Relaxed structures: P4/nmm TmOI(001) on P63/mmc WSe2(0001)

3 cells of TmOI(001) on 5 of WSe2(0001), with [110] along [1-100]; the film is strained by +4.9% and +0.9% in the plane and −4.2% along its normal. The learned potential PET-MAD placed the film on the substrate, for up to three pairs of terminations. DFT then relaxed up to 6 Å on each side of the interface, with the rest of the substrate held and the rest of the film rigid, and the same atoms of each slab alone.

The interface (12 I, 12 O, 40 Se, 12 Tm and 20 W atoms), relaxed in r2SCAN+rVV10:
96
Lattice="0 5.7146 0 -8.2483 -2.8573 0 0 0 56" pbc="T T F"
Se -6.592 -1.912 7.217
Se -8.242 0.946 7.217
Se -4.942 0.946 7.217
Se -1.643 0.946 7.217
Se -3.293 3.803 7.217
W -8.245 -0.959 8.881
W -4.945 -0.959 8.881
W -6.595 1.898 8.881
W -3.296 1.898 8.881
W -1.646 4.755 8.881
Se -6.595 -1.912 10.541
Se -8.245 0.945 10.541
Se -4.945 0.945 10.541
Se -1.646 0.945 10.541
Se -3.296 3.802 10.541
Se -4.949 -0.952 13.857
Se -6.599 1.905 13.857
Se -3.299 1.905 13.857
Se 0 1.905 13.857
Se -1.65 4.762 13.857
W -6.599 -1.905 15.524
W -4.949 0.952 15.524
W -1.65 0.952 15.524
W -3.299 3.81 15.524
W 0 3.81 15.524
Se -4.949 -0.952 17.19
Se -6.599 1.905 17.19
Se -3.299 1.905 17.19
Se 0 1.905 17.19
Se -1.65 4.762 17.19
Se -6.599 -1.905 20.399
Se -4.949 0.952 20.399
Se -1.65 0.952 20.399
Se -3.299 3.81 20.399
Se 0 3.81 20.399
W -4.949 -0.952 22.065
W -6.599 1.905 22.065
W -3.299 1.905 22.065
W 0 1.905 22.065
W -1.65 4.762 22.065
Se -6.599 -1.905 23.731
Se -4.949 0.952 23.731
Se -1.65 0.952 23.731
Se -3.299 3.81 23.731
Se 0 3.81 23.731
Se -4.953 -0.921 27.023
Se -6.605 1.937 27.022
Se -3.304 1.934 27.025
Se -0.008 1.937 27.022
Se -1.658 4.792 27.025
W -6.605 -1.87 28.687
W -4.956 0.984 28.69
W -1.655 0.982 28.693
W -3.307 3.839 28.693
W -0.006 3.842 28.689
Se -4.958 -0.919 30.357
Se -6.605 1.944 30.353
Se -3.305 1.93 30.358
Se -0.004 1.939 30.356
Se -1.657 4.788 30.358
I -6.571 0.535 33.988
I -1.075 0.556 33.988
I -3.82 3.415 33.988
Tm -3.821 0.557 35.866
Tm -6.571 3.419 35.866
Tm -1.072 3.414 35.866
O -7.946 -0.871 36.874
O -5.196 -0.871 36.874
O -7.945 1.987 36.87
O -5.196 1.987 36.869
O -2.447 1.985 36.872
O -2.446 4.843 36.873
Tm -6.571 0.56 37.877
Tm -1.072 0.557 37.878
Tm -3.821 3.414 37.878
I -3.822 0.556 39.746
I -6.571 3.413 39.746
I -1.072 3.413 39.746
I -6.573 0.557 42.777
I -1.074 0.556 42.777
I -3.823 3.414 42.777
Tm -3.822 0.559 44.631
Tm -6.571 3.416 44.631
Tm -1.072 3.416 44.631
O -7.945 -0.872 45.701
O -5.197 -0.872 45.701
O -7.946 1.985 45.701
O -5.196 1.985 45.701
O -2.448 1.985 45.701
O -2.446 4.842 45.701
Tm -6.572 0.556 46.77
Tm -1.073 0.556 46.77
Tm -3.822 3.413 46.77
I -3.825 0.55 48.67
I -6.574 3.407 48.67
I -1.075 3.407 48.67

The strained slab of P4/nmm TmOI(001) alone (12 I, 12 O and 12 Tm atoms), relaxed in r2SCAN+rVV10:
36
Lattice="0 5.7146 0 -8.2483 -2.8573 0 0 0 28" pbc="T T F"
I -6.573 0.555 6.73
I -1.074 0.554 6.73
I -3.823 3.412 6.73
Tm -3.822 0.562 8.61
Tm -6.571 3.42 8.61
Tm -1.073 3.42 8.61
O -7.946 -0.868 9.616
O -5.197 -0.868 9.616
O -7.946 1.99 9.616
O -5.197 1.99 9.616
O -2.447 1.99 9.616
O -2.447 4.847 9.616
Tm -6.572 0.562 10.623
Tm -1.073 0.562 10.623
Tm -3.822 3.419 10.623
I -3.822 0.555 12.499
I -6.572 3.412 12.499
I -1.073 3.412 12.499
I -6.574 0.556 15.53
I -1.075 0.556 15.53
I -3.824 3.413 15.53
Tm -3.822 0.558 17.384
Tm -6.572 3.415 17.384
Tm -1.073 3.415 17.384
O -7.946 -0.873 18.454
O -5.198 -0.873 18.454
O -7.947 1.984 18.454
O -5.197 1.984 18.454
O -2.448 1.984 18.454
O -2.447 4.841 18.454
Tm -6.573 0.555 19.523
Tm -1.074 0.555 19.523
Tm -3.823 3.413 19.523
I -3.826 0.549 21.423
I -6.575 3.406 21.423
I -1.076 3.406 21.423
